Relaxed structures from a DFT study of H2S adsorbed on bare rutile SnO2(110)

They can include metastable forms and reference structures, such as a clean host or a free molecule. Learned potentials proposed many of the starting structures, and made any amorphous part.

A slab (H2O96SSn48), relaxed in r2SCAN+rVV10 with the first 72 atoms held:
147
Lattice="11.7086 0 0 4.0184 10.9974 0 0 0 30" pbc="T T F"
O 7.163 0.916 5
O 9.784 2.749 5
O 12.405 4.582 5
O 3.318 6.415 5
O 5.939 8.248 5
O 8.56 10.081 5
Sn 5.852 0 6.164
Sn 8.473 1.833 6.164
Sn 11.095 3.666 6.164
Sn 13.716 5.498 6.164
Sn 4.628 7.331 6.164
Sn 7.25 9.164 6.164
O 9.682 0.104 6.285
O 4.644 1.728 6.286
O 12.303 1.937 6.285
O 7.265 3.561 6.286
O 3.216 3.77 6.285
O 9.886 5.394 6.286
O 5.837 5.603 6.285
O 12.507 7.226 6.286
O 8.458 7.436 6.285
O 3.42 9.059 6.286
O 11.079 9.269 6.285
O 6.041 10.892 6.286
Sn 11.706 0 6.57
Sn 2.619 1.833 6.57
Sn 5.24 3.666 6.57
Sn 7.861 5.498 6.57
Sn 10.482 7.331 6.57
Sn 13.104 9.164 6.57
O 7.163 0.916 7.616
O 9.784 2.749 7.616
O 12.405 4.582 7.616
O 3.318 6.415 7.616
O 5.939 8.248 7.616
O 8.56 10.08 7.616
O 11.706 0 8.556
O 2.619 1.833 8.556
O 5.24 3.666 8.556
O 7.861 5.499 8.556
O 10.482 7.332 8.556
O 13.103 9.165 8.556
Sn 7.163 0.916 9.634
Sn 9.784 2.749 9.634
Sn 12.405 4.582 9.634
Sn 3.317 6.415 9.634
Sn 5.939 8.248 9.634
Sn 8.56 10.081 9.634
O 9.226 0.756 9.745
O 5.099 1.077 9.744
O 11.848 2.589 9.745
O 7.72 2.91 9.744
O 2.76 4.421 9.745
O 10.341 4.743 9.744
O 5.381 6.254 9.745
O 12.962 6.576 9.744
O 8.002 8.087 9.745
O 3.875 8.409 9.744
O 10.623 9.92 9.745
O 6.496 10.242 9.744
Sn 1.308 0.916 9.898
Sn 3.929 2.749 9.898
Sn 6.551 4.582 9.898
Sn 9.172 6.415 9.898
Sn 11.793 8.248 9.898
Sn 14.414 10.081 9.898
O 11.706 0 11.166
O 2.619 1.833 11.166
O 5.24 3.666 11.166
O 7.861 5.498 11.166
O 10.482 7.331 11.166
O 13.104 9.164 11.166
O 7.143 0.887 11.724
O 9.782 2.758 11.712
O 12.4 4.589 11.719
O 3.31 6.42 11.713
O 5.972 8.257 11.724
O 8.568 10.071 11.752
Sn 8.467 1.826 12.959
Sn 11.094 3.663 12.985
Sn 2.009 5.498 12.985
Sn 4.635 7.337 12.96
O 9.648 0.163 13.125
O 12.26 1.995 13.133
O 7.3 3.501 13.114
O 3.174 3.83 13.133
O 5.794 5.658 13.124
O 3.463 9.006 13.114
Sn 7.269 9.177 13.057
Sn 9.85 10.985 13.061
Sn 0.001 -0.001 13.249
O 4.678 1.678 13.153
Sn 5.238 3.665 13.249
O 9.928 5.34 13.153
Sn 7.854 5.488 13.224
O 12.543 7.17 13.152
Sn 10.485 7.328 13.247
O 8.431 7.481 13.183
Sn 13.114 9.169 13.225
O 11.044 9.31 13.184
O 6.078 10.842 13.152
Sn 2.618 1.834 13.251
O 7.195 0.932 14.31
O 9.779 2.755 14.322
O 12.404 4.583 14.327
O 3.313 6.422 14.323
O 5.908 8.235 14.312
O 8.555 10.082 14.438
O 7.847 5.423 15.233
O 13.177 9.151 15.236
O 11.69 0.01 15.268
O 2.585 1.872 15.265
O 5.228 3.7 15.266
O 10.521 7.28 15.306
Sn 7.18 0.923 16.289
Sn 9.784 2.757 16.306
Sn 12.414 4.567 16.305
Sn 3.308 6.415 16.307
Sn 5.93 8.229 16.288
O 7.944 8.07 16.447
O 5.184 1.073 16.463
O 10.666 9.973 16.469
Sn 8.557 10.09 16.547
O 9.202 0.816 16.592
O 11.799 2.649 16.616
O 7.772 2.863 16.611
O 2.718 4.484 16.615
O 10.386 4.716 16.61
O 5.332 6.297 16.596
Sn 9.106 6.38 16.593
O 12.97 6.522 16.615
O 3.902 8.342 16.613
Sn 11.847 8.294 16.598
O 6.475 10.149 16.555
Sn 1.314 0.899 16.705
Sn 3.944 2.731 16.705
Sn 6.531 4.567 16.73
Sn 14.433 10.091 16.732
O 11.706 0.018 17.899
O 2.641 1.797 17.867
O 5.223 3.666 17.896
O 7.873 5.505 17.86
O 10.459 7.353 17.886
O 13.097 9.147 17.864
H 10.011 7.958 18.516
S 8.875 9.957 18.981
H 7.571 9.824 19.278

A slab (H2O96SSn48), relaxed in r2SCAN+rVV10 with the first 72 atoms held:
147
Lattice="11.7086 0 0 4.0184 10.9974 0 0 0 30" pbc="T T F"
O 7.163 0.916 5
O 9.784 2.749 5
O 12.405 4.582 5
O 3.318 6.415 5
O 5.939 8.248 5
O 8.56 10.081 5
Sn 5.852 0 6.164
Sn 8.473 1.833 6.164
Sn 11.095 3.666 6.164
Sn 13.716 5.498 6.164
Sn 4.628 7.331 6.164
Sn 7.25 9.164 6.164
O 9.682 0.104 6.285
O 4.644 1.728 6.286
O 12.303 1.937 6.285
O 7.265 3.561 6.286
O 3.216 3.77 6.285
O 9.886 5.394 6.286
O 5.837 5.603 6.285
O 12.507 7.226 6.286
O 8.458 7.436 6.285
O 3.42 9.059 6.286
O 11.079 9.269 6.285
O 6.041 10.892 6.286
Sn 11.706 0 6.57
Sn 2.619 1.833 6.57
Sn 5.24 3.666 6.57
Sn 7.861 5.498 6.57
Sn 10.482 7.331 6.57
Sn 13.104 9.164 6.57
O 7.163 0.916 7.616
O 9.784 2.749 7.616
O 12.405 4.582 7.616
O 3.318 6.415 7.616
O 5.939 8.248 7.616
O 8.56 10.08 7.616
O 11.706 0 8.556
O 2.619 1.833 8.556
O 5.24 3.666 8.556
O 7.861 5.499 8.556
O 10.482 7.332 8.556
O 13.103 9.165 8.556
Sn 7.163 0.916 9.634
Sn 9.784 2.749 9.634
Sn 12.405 4.582 9.634
Sn 3.317 6.415 9.634
Sn 5.939 8.248 9.634
Sn 8.56 10.081 9.634
O 9.226 0.756 9.745
O 5.099 1.077 9.744
O 11.848 2.589 9.745
O 7.72 2.91 9.744
O 2.76 4.421 9.745
O 10.341 4.743 9.744
O 5.381 6.254 9.745
O 12.962 6.576 9.744
O 8.002 8.087 9.745
O 3.875 8.409 9.744
O 10.623 9.92 9.745
O 6.496 10.242 9.744
Sn 1.308 0.916 9.898
Sn 3.929 2.749 9.898
Sn 6.551 4.582 9.898
Sn 9.172 6.415 9.898
Sn 11.793 8.248 9.898
Sn 14.414 10.081 9.898
O 11.706 0 11.166
O 2.619 1.833 11.166
O 5.24 3.666 11.166
O 7.861 5.498 11.166
O 10.482 7.331 11.166
O 13.104 9.164 11.166
O 7.161 0.925 11.712
O 9.779 2.755 11.719
O 12.397 4.586 11.713
O 3.351 6.424 11.724
O 8.54 10.052 11.724
O 5.947 8.238 11.752
Sn 8.473 1.829 12.985
Sn 11.097 3.665 12.985
Sn 2.014 5.503 12.96
Sn 9.864 10.991 12.959
O 9.639 0.161 13.133
O 4.678 1.668 13.114
O 12.262 1.997 13.133
O 3.173 3.825 13.124
O 12.55 7.172 13.114
Sn 4.648 7.344 13.057
Sn 7.229 9.152 13.061
O 11.046 9.327 13.125
Sn 2.617 1.832 13.249
O 7.307 3.507 13.153
Sn 5.233 3.655 13.224
O 9.922 5.336 13.152
Sn 7.864 5.495 13.247
O 5.809 5.648 13.184
Sn 10.493 7.336 13.226
O 8.423 7.477 13.185
O 3.457 9.009 13.152
Sn 13.107 9.163 13.249
O 6.075 10.842 13.152
Sn 11.706 0 13.252
O 7.157 0.922 14.322
O 9.783 2.75 14.327
O 12.4 4.589 14.323
O 3.287 6.403 14.312
O 8.592 10.097 14.31
O 5.934 8.249 14.439
O 5.226 3.59 15.233
O 10.556 7.317 15.236
O 11.673 0.038 15.265
O 2.607 1.865 15.266
O 7.9 5.447 15.306
O 13.088 9.174 15.268
Sn 7.163 0.924 16.306
Sn 9.793 2.734 16.305
Sn 12.396 4.581 16.307
Sn 3.309 6.395 16.288
Sn 8.578 10.087 16.289
O 5.322 6.236 16.447
O 8.045 8.14 16.469
Sn 5.936 8.256 16.547
O 6.582 10.237 16.465
O 9.178 0.816 16.616
O 5.151 1.03 16.612
O 11.806 2.651 16.615
O 7.766 2.883 16.611
O 2.711 4.464 16.595
Sn 6.485 4.547 16.593
O 10.349 4.688 16.615
Sn 9.226 6.461 16.598
O 12.99 6.508 16.614
O 3.854 8.315 16.556
O 10.6 9.98 16.591
Sn 1.323 0.898 16.706
Sn 3.91 2.733 16.729
Sn 11.812 8.258 16.732
Sn 14.42 10.063 16.706
O 2.602 1.833 17.896
O 5.251 3.672 17.86
O 7.837 5.522 17.886
O 10.476 7.314 17.864
O 13.103 9.183 17.899
O 4.038 10.961 17.867
H 7.387 6.131 18.512
S 6.255 8.119 18.981
H 4.953 7.968 19.278

A slab (H2O96SSn48), relaxed in r2SCAN+rVV10 with the first 72 atoms held:
147
Lattice="11.7086 0 0 4.0184 10.9974 0 0 0 30" pbc="T T F"
O 7.163 0.916 5
O 9.784 2.749 5
O 12.405 4.582 5
O 3.318 6.415 5
O 5.939 8.248 5
O 8.56 10.081 5
Sn 5.852 0 6.164
Sn 8.473 1.833 6.164
Sn 11.095 3.666 6.164
Sn 13.716 5.498 6.164
Sn 4.628 7.331 6.164
Sn 7.25 9.164 6.164
O 9.682 0.104 6.285
O 4.644 1.728 6.286
O 12.303 1.937 6.285
O 7.265 3.561 6.286
O 3.216 3.77 6.285
O 9.886 5.394 6.286
O 5.837 5.603 6.285
O 12.507 7.226 6.286
O 8.458 7.436 6.285
O 3.42 9.059 6.286
O 11.079 9.269 6.285
O 6.041 10.892 6.286
Sn 11.706 0 6.57
Sn 2.619 1.833 6.57
Sn 5.24 3.666 6.57
Sn 7.861 5.498 6.57
Sn 10.482 7.331 6.57
Sn 13.104 9.164 6.57
O 7.163 0.916 7.616
O 9.784 2.749 7.616
O 12.405 4.582 7.616
O 3.318 6.415 7.616
O 5.939 8.248 7.616
O 8.56 10.08 7.616
O 11.706 0 8.556
O 2.619 1.833 8.556
O 5.24 3.666 8.556
O 7.861 5.499 8.556
O 10.482 7.332 8.556
O 13.103 9.165 8.556
Sn 7.163 0.916 9.634
Sn 9.784 2.749 9.634
Sn 12.405 4.582 9.634
Sn 3.317 6.415 9.634
Sn 5.939 8.248 9.634
Sn 8.56 10.081 9.634
O 9.226 0.756 9.745
O 5.099 1.077 9.744
O 11.848 2.589 9.745
O 7.72 2.91 9.744
O 2.76 4.421 9.745
O 10.341 4.743 9.744
O 5.381 6.254 9.745
O 12.962 6.576 9.744
O 8.002 8.087 9.745
O 3.875 8.409 9.744
O 10.623 9.92 9.745
O 6.496 10.242 9.744
Sn 1.308 0.916 9.898
Sn 3.929 2.749 9.898
Sn 6.551 4.582 9.898
Sn 9.172 6.415 9.898
Sn 11.793 8.248 9.898
Sn 14.414 10.081 9.898
O 11.706 0 11.166
O 2.619 1.833 11.166
O 5.24 3.666 11.166
O 7.861 5.498 11.166
O 10.482 7.331 11.166
O 13.104 9.164 11.166
O 7.196 0.925 11.724
O 12.385 4.553 11.724
O 3.315 6.424 11.712
O 5.934 8.255 11.719
O 8.552 10.085 11.713
O 9.792 2.74 11.752
Sn 5.859 0.005 12.96
Sn 13.709 5.492 12.959
Sn 4.628 7.328 12.985
Sn 7.251 9.164 12.985
O 4.686 1.674 13.114
Sn 8.493 1.846 13.057
Sn 11.074 3.654 13.061
O 3.182 3.828 13.125
O 5.794 5.66 13.133
O 12.542 7.167 13.115
O 8.417 7.496 13.132
O 11.037 9.324 13.123
O 9.654 0.149 13.183
Sn 2.629 1.837 13.226
O 12.268 1.979 13.185
O 7.302 3.511 13.152
Sn 5.243 3.665 13.249
O 9.92 5.343 13.153
Sn 10.48 7.331 13.249
O 3.461 9.006 13.153
Sn 13.096 9.154 13.224
O 6.077 10.835 13.152
Sn 4.019 10.994 13.247
Sn 7.86 5.499 13.251
O 7.132 0.904 14.312
O 12.437 4.598 14.31
O 3.312 6.421 14.322
O 5.937 8.249 14.327
O 8.555 10.088 14.323
O 9.779 2.75 14.439
O 2.692 1.819 15.236
O 13.089 9.09 15.234
O 5.224 3.676 15.268
O 7.827 5.538 15.265
O 10.47 7.365 15.265
O 4.054 10.946 15.306
Sn 7.153 0.897 16.288
Sn 12.422 4.589 16.289
Sn 3.318 6.424 16.306
Sn 5.948 8.233 16.305
Sn 8.55 10.081 16.307
O 9.167 0.739 16.448
O 11.889 2.642 16.469
Sn 9.78 2.759 16.546
O 10.426 4.739 16.463
Sn 1.362 0.963 16.598
O 5.126 1.011 16.613
O 7.698 2.817 16.555
O 2.736 4.482 16.592
O 5.333 6.315 16.616
O 13.014 6.529 16.611
O 7.96 8.15 16.615
O 3.92 8.382 16.611
O 10.574 9.963 16.596
Sn 14.349 10.046 16.594
O 6.503 10.188 16.615
Sn 3.948 2.76 16.731
Sn 6.556 4.565 16.705
Sn 9.186 6.397 16.705
Sn 11.773 8.233 16.729
O 11.68 0.026 17.887
O 2.612 1.816 17.864
O 5.239 3.684 17.899
O 7.883 5.463 17.867
O 10.465 7.332 17.895
O 13.114 9.172 17.86
H 11.227 0.638 18.508
S 10.098 2.623 18.98
H 8.794 2.488 19.279

A slab (H2O96SSn48), relaxed in r2SCAN+rVV10 with the first 72 atoms held:
147
Lattice="11.7086 0 0 4.0184 10.9974 0 0 0 30" pbc="T T F"
O 7.163 0.916 5
O 9.784 2.749 5
O 12.405 4.582 5
O 3.318 6.415 5
O 5.939 8.248 5
O 8.56 10.081 5
Sn 5.852 0 6.164
Sn 8.473 1.833 6.164
Sn 11.095 3.666 6.164
Sn 13.716 5.498 6.164
Sn 4.628 7.331 6.164
Sn 7.25 9.164 6.164
O 9.682 0.104 6.285
O 4.644 1.728 6.286
O 12.303 1.937 6.285
O 7.265 3.561 6.286
O 3.216 3.77 6.285
O 9.886 5.394 6.286
O 5.837 5.603 6.285
O 12.507 7.226 6.286
O 8.458 7.436 6.285
O 3.42 9.059 6.286
O 11.079 9.269 6.285
O 6.041 10.892 6.286
Sn 11.706 0 6.57
Sn 2.619 1.833 6.57
Sn 5.24 3.666 6.57
Sn 7.861 5.498 6.57
Sn 10.482 7.331 6.57
Sn 13.104 9.164 6.57
O 7.163 0.916 7.616
O 9.784 2.749 7.616
O 12.405 4.582 7.616
O 3.318 6.415 7.616
O 5.939 8.248 7.616
O 8.56 10.08 7.616
O 11.706 0 8.556
O 2.619 1.833 8.556
O 5.24 3.666 8.556
O 7.861 5.499 8.556
O 10.482 7.332 8.556
O 13.103 9.165 8.556
Sn 7.163 0.916 9.634
Sn 9.784 2.749 9.634
Sn 12.405 4.582 9.634
Sn 3.317 6.415 9.634
Sn 5.939 8.248 9.634
Sn 8.56 10.081 9.634
O 9.226 0.756 9.745
O 5.099 1.077 9.744
O 11.848 2.589 9.745
O 7.72 2.91 9.744
O 2.76 4.421 9.745
O 10.341 4.743 9.744
O 5.381 6.254 9.745
O 12.962 6.576 9.744
O 8.002 8.087 9.745
O 3.875 8.409 9.744
O 10.623 9.92 9.745
O 6.496 10.242 9.744
Sn 1.308 0.916 9.898
Sn 3.929 2.749 9.898
Sn 6.551 4.582 9.898
Sn 9.172 6.415 9.898
Sn 11.793 8.248 9.898
Sn 14.414 10.081 9.898
O 11.706 0 11.166
O 2.619 1.833 11.166
O 5.24 3.666 11.166
O 7.861 5.498 11.166
O 10.482 7.331 11.166
O 13.104 9.164 11.166
O 7.182 0.947 11.724
O 12.371 4.575 11.724
O 3.324 6.412 11.713
O 5.942 8.243 11.719
O 8.561 10.073 11.713
O 9.775 2.76 11.752
Sn 5.858 0.007 12.959
Sn 13.708 5.495 12.96
Sn 4.625 7.333 12.985
Sn 7.249 9.169 12.985
O 4.676 1.671 13.126
Sn 8.492 1.846 13.061
Sn 11.073 3.654 13.057
O 3.171 3.826 13.113
O 12.548 7.173 13.124
O 3.46 9.002 13.133
O 11.043 9.331 13.113
O 6.083 10.837 13.133
O 9.647 0.156 13.152
Sn 2.615 1.835 13.249
O 12.265 1.989 13.152
O 7.298 3.521 13.185
Sn 5.229 3.662 13.225
O 9.912 5.35 13.184
Sn 7.858 5.503 13.247
O 5.8 5.662 13.152
Sn 10.489 7.343 13.224
O 8.415 7.491 13.152
Sn 13.104 9.166 13.25
Sn 11.706 0 13.251
O 7.13 0.901 14.31
O 12.434 4.596 14.312
O 3.321 6.409 14.323
O 5.939 8.248 14.327
O 8.564 10.076 14.322
O 9.788 2.749 14.438
O 5.165 3.682 15.235
O 10.495 7.409 15.233
O 2.633 1.825 15.268
O 7.822 5.552 15.305
O 13.114 9.133 15.266
O 4.049 10.96 15.265
Sn 7.144 0.912 16.289
Sn 12.412 4.603 16.288
Sn 3.325 6.417 16.307
Sn 5.928 8.265 16.306
Sn 8.558 10.075 16.306
O 10.399 4.762 16.447
O 9.139 0.762 16.465
Sn 9.785 2.742 16.546
O 7.676 2.859 16.468
O 5.121 1.019 16.592
O 11.867 2.683 16.556
O 2.731 4.49 16.614
Sn 6.495 4.537 16.597
O 5.372 6.31 16.615
Sn 9.236 6.451 16.593
O 13.011 6.535 16.595
O 7.956 8.116 16.611
O 3.916 8.348 16.615
O 10.57 9.969 16.612
O 6.543 10.183 16.616
Sn 1.301 0.935 16.706
Sn 3.909 2.741 16.732
Sn 11.811 8.265 16.73
Sn 14.399 10.101 16.706
O 11.683 0.038 17.867
O 2.618 1.816 17.899
O 5.246 3.684 17.864
O 7.885 5.475 17.886
O 10.47 7.327 17.86
O 13.119 9.166 17.896
H 8.336 4.865 18.511
S 9.464 2.88 18.98
H 10.768 3.015 19.28

A slab (H2O96SSn48), relaxed in r2SCAN+rVV10 with the first 72 atoms held:
147
Lattice="11.7086 0 0 4.0184 10.9974 0 0 0 30" pbc="T T F"
O 7.163 0.916 5
O 9.784 2.749 5
O 12.405 4.582 5
O 3.318 6.415 5
O 5.939 8.248 5
O 8.56 10.081 5
Sn 5.852 0 6.164
Sn 8.473 1.833 6.164
Sn 11.095 3.666 6.164
Sn 13.716 5.498 6.164
Sn 4.628 7.331 6.164
Sn 7.25 9.164 6.164
O 9.682 0.104 6.285
O 4.644 1.728 6.286
O 12.303 1.937 6.285
O 7.265 3.561 6.286
O 3.216 3.77 6.285
O 9.886 5.394 6.286
O 5.837 5.603 6.285
O 12.507 7.226 6.286
O 8.458 7.436 6.285
O 3.42 9.059 6.286
O 11.079 9.269 6.285
O 6.041 10.892 6.286
Sn 11.706 0 6.57
Sn 2.619 1.833 6.57
Sn 5.24 3.666 6.57
Sn 7.861 5.498 6.57
Sn 10.482 7.331 6.57
Sn 13.104 9.164 6.57
O 7.163 0.916 7.616
O 9.784 2.749 7.616
O 12.405 4.582 7.616
O 3.318 6.415 7.616
O 5.939 8.248 7.616
O 8.56 10.08 7.616
O 11.706 0 8.556
O 2.619 1.833 8.556
O 5.24 3.666 8.556
O 7.861 5.499 8.556
O 10.482 7.332 8.556
O 13.103 9.165 8.556
Sn 7.163 0.916 9.634
Sn 9.784 2.749 9.634
Sn 12.405 4.582 9.634
Sn 3.317 6.415 9.634
Sn 5.939 8.248 9.634
Sn 8.56 10.081 9.634
O 9.226 0.756 9.745
O 5.099 1.077 9.744
O 11.848 2.589 9.745
O 7.72 2.91 9.744
O 2.76 4.421 9.745
O 10.341 4.743 9.744
O 5.381 6.254 9.745
O 12.962 6.576 9.744
O 8.002 8.087 9.745
O 3.875 8.409 9.744
O 10.623 9.92 9.745
O 6.496 10.242 9.744
Sn 1.308 0.916 9.898
Sn 3.929 2.749 9.898
Sn 6.551 4.582 9.898
Sn 9.172 6.415 9.898
Sn 11.793 8.248 9.898
Sn 14.414 10.081 9.898
O 11.706 0 11.166
O 2.619 1.833 11.166
O 5.24 3.666 11.166
O 7.861 5.498 11.166
O 10.482 7.331 11.166
O 13.104 9.164 11.166
O 7.182 0.946 11.724
O 12.37 4.575 11.724
O 3.324 6.412 11.712
O 5.942 8.243 11.719
O 8.56 10.074 11.713
O 9.777 2.761 11.752
Sn 5.858 0.006 12.96
Sn 13.706 5.496 12.959
Sn 4.624 7.333 12.985
Sn 7.249 9.168 12.985
O 4.679 1.671 13.124
Sn 8.491 1.848 13.057
Sn 11.075 3.652 13.061
O 3.17 3.825 13.114
O 12.549 7.177 13.126
O 3.458 9.001 13.134
O 11.042 9.329 13.113
O 6.082 10.835 13.133
O 9.646 0.158 13.152
Sn 2.617 1.833 13.249
O 12.267 1.988 13.152
O 7.297 3.521 13.184
Sn 5.227 3.664 13.224
O 9.912 5.348 13.185
Sn 7.858 5.503 13.247
O 5.8 5.662 13.152
Sn 10.489 7.341 13.226
O 8.416 7.491 13.152
Sn 13.103 9.169 13.249
Sn 11.706 0 13.251
O 7.14 0.893 14.312
O 12.43 4.608 14.311
O 3.32 6.409 14.322
O 5.938 8.248 14.327
O 8.564 10.075 14.323
O 9.783 2.745 14.438
O 5.163 3.68 15.233
O 10.493 7.408 15.236
O 2.645 1.812 15.266
O 7.825 5.554 15.305
O 13.106 9.148 15.268
O 4.04 10.954 15.265
Sn 7.14 0.917 16.289
Sn 12.415 4.598 16.289
Sn 3.324 6.415 16.306
Sn 5.926 8.264 16.305
Sn 8.555 10.075 16.307
O 7.682 2.863 16.447
Sn 9.79 2.745 16.546
O 11.872 2.672 16.464
O 10.403 4.766 16.469
O 9.131 0.77 16.555
O 5.12 1.018 16.595
O 2.732 4.489 16.612
Sn 6.494 4.534 16.593
O 5.37 6.308 16.61
Sn 9.232 6.452 16.597
O 13.009 6.535 16.592
O 7.953 8.116 16.614
O 3.914 8.345 16.616
O 10.569 9.971 16.613
O 6.539 10.183 16.615
Sn 1.295 0.938 16.705
Sn 3.907 2.738 16.729
Sn 11.808 8.264 16.732
Sn 14.399 10.094 16.706
O 11.678 0.036 17.867
O 2.612 1.819 17.896
O 5.249 3.676 17.86
O 7.872 5.472 17.885
O 10.463 7.333 17.864
O 13.119 9.16 17.899
H 8.288 4.841 18.514
S 9.772 3.095 18.98
H 9.203 1.915 19.281

A slab (H2O96SSn48), relaxed in r2SCAN+rVV10 with the first 72 atoms held:
147
Lattice="11.7086 0 0 4.0184 10.9974 0 0 0 30" pbc="T T F"
O 7.163 0.916 5
O 9.784 2.749 5
O 12.405 4.582 5
O 3.318 6.415 5
O 5.939 8.248 5
O 8.56 10.081 5
Sn 5.852 0 6.164
Sn 8.473 1.833 6.164
Sn 11.095 3.666 6.164
Sn 13.716 5.498 6.164
Sn 4.628 7.331 6.164
Sn 7.25 9.164 6.164
O 9.682 0.104 6.285
O 4.644 1.728 6.286
O 12.303 1.937 6.285
O 7.265 3.561 6.286
O 3.216 3.77 6.285
O 9.886 5.394 6.286
O 5.837 5.603 6.285
O 12.507 7.226 6.286
O 8.458 7.436 6.285
O 3.42 9.059 6.286
O 11.079 9.269 6.285
O 6.041 10.892 6.286
Sn 11.706 0 6.57
Sn 2.619 1.833 6.57
Sn 5.24 3.666 6.57
Sn 7.861 5.498 6.57
Sn 10.482 7.331 6.57
Sn 13.104 9.164 6.57
O 7.163 0.916 7.616
O 9.784 2.749 7.616
O 12.405 4.582 7.616
O 3.318 6.415 7.616
O 5.939 8.248 7.616
O 8.56 10.08 7.616
O 11.706 0 8.556
O 2.619 1.833 8.556
O 5.24 3.666 8.556
O 7.861 5.499 8.556
O 10.482 7.332 8.556
O 13.103 9.165 8.556
Sn 7.163 0.916 9.634
Sn 9.784 2.749 9.634
Sn 12.405 4.582 9.634
Sn 3.317 6.415 9.634
Sn 5.939 8.248 9.634
Sn 8.56 10.081 9.634
O 9.226 0.756 9.745
O 5.099 1.077 9.744
O 11.848 2.589 9.745
O 7.72 2.91 9.744
O 2.76 4.421 9.745
O 10.341 4.743 9.744
O 5.381 6.254 9.745
O 12.962 6.576 9.744
O 8.002 8.087 9.745
O 3.875 8.409 9.744
O 10.623 9.92 9.745
O 6.496 10.242 9.744
Sn 1.308 0.916 9.898
Sn 3.929 2.749 9.898
Sn 6.551 4.582 9.898
Sn 9.172 6.415 9.898
Sn 11.793 8.248 9.898
Sn 14.414 10.081 9.898
O 11.706 0 11.166
O 2.619 1.833 11.166
O 5.24 3.666 11.166
O 7.861 5.498 11.166
O 10.482 7.331 11.166
O 13.104 9.164 11.166
O 7.167 0.911 11.719
O 9.785 2.742 11.712
O 12.424 4.613 11.724
O 5.904 8.241 11.724
O 8.566 10.078 11.713
O 3.308 6.426 11.752
Sn 5.849 0.001 12.985
Sn 8.473 1.837 12.985
Sn 11.1 3.673 12.959
Sn 7.241 9.16 12.96
O 4.684 1.67 13.133
O 12.267 1.999 13.113
O 7.307 3.505 13.134
O 9.918 5.337 13.126
Sn 2.026 5.512 13.061
Sn 4.607 7.32 13.057
O 8.414 7.491 13.113
O 6.082 10.839 13.125
Sn 0.004 0.011 13.224
O 9.639 0.159 13.152
Sn 2.62 1.834 13.249
O 3.18 3.822 13.152
Sn 7.857 5.5 13.249
O 5.799 5.655 13.152
O 12.541 7.186 13.185
Sn 10.471 7.328 13.226
O 3.446 9.016 13.184
Sn 13.1 9.169 13.247
O 11.042 9.327 13.151
Sn 5.24 3.666 13.251
O 7.163 0.915 14.327
O 9.789 2.744 14.322
O 12.373 4.566 14.31
O 5.968 8.261 14.311
O 8.564 10.074 14.323
O 3.322 6.414 14.438
O 11.718 0.077 15.233
O 10.407 7.348 15.236
O 2.629 1.801 15.266
O 5.272 3.629 15.265
O 7.875 5.491 15.268
O 13.064 9.218 15.306
Sn 7.152 0.933 16.305
Sn 9.782 2.742 16.306
Sn 12.386 4.577 16.289
Sn 5.946 8.269 16.288
Sn 8.568 10.083 16.307
O 3.933 8.428 16.446
O 2.673 4.427 16.466
Sn 3.319 6.408 16.547
O 12.919 6.525 16.468
O 9.18 0.784 16.612
O 5.14 1.016 16.614
O 11.794 2.637 16.613
O 7.767 2.851 16.615
O 10.364 4.684 16.591
O 5.401 6.349 16.555
O 7.974 8.156 16.614
Sn 11.738 8.203 16.598
O 10.614 9.976 16.616
Sn 14.478 10.117 16.594
O 6.544 10.201 16.594
Sn 1.327 0.933 16.73
Sn 3.914 2.769 16.705
Sn 6.544 4.601 16.705
Sn 9.151 6.406 16.732
O 2.635 1.833 17.896
O 5.218 3.702 17.867
O 7.861 5.481 17.899
O 10.488 7.349 17.864
O 13.126 9.142 17.886
O 15.713 10.991 17.86
H 13.575 8.534 18.514
S 3.003 6.543 18.981
H 4.307 6.691 19.274
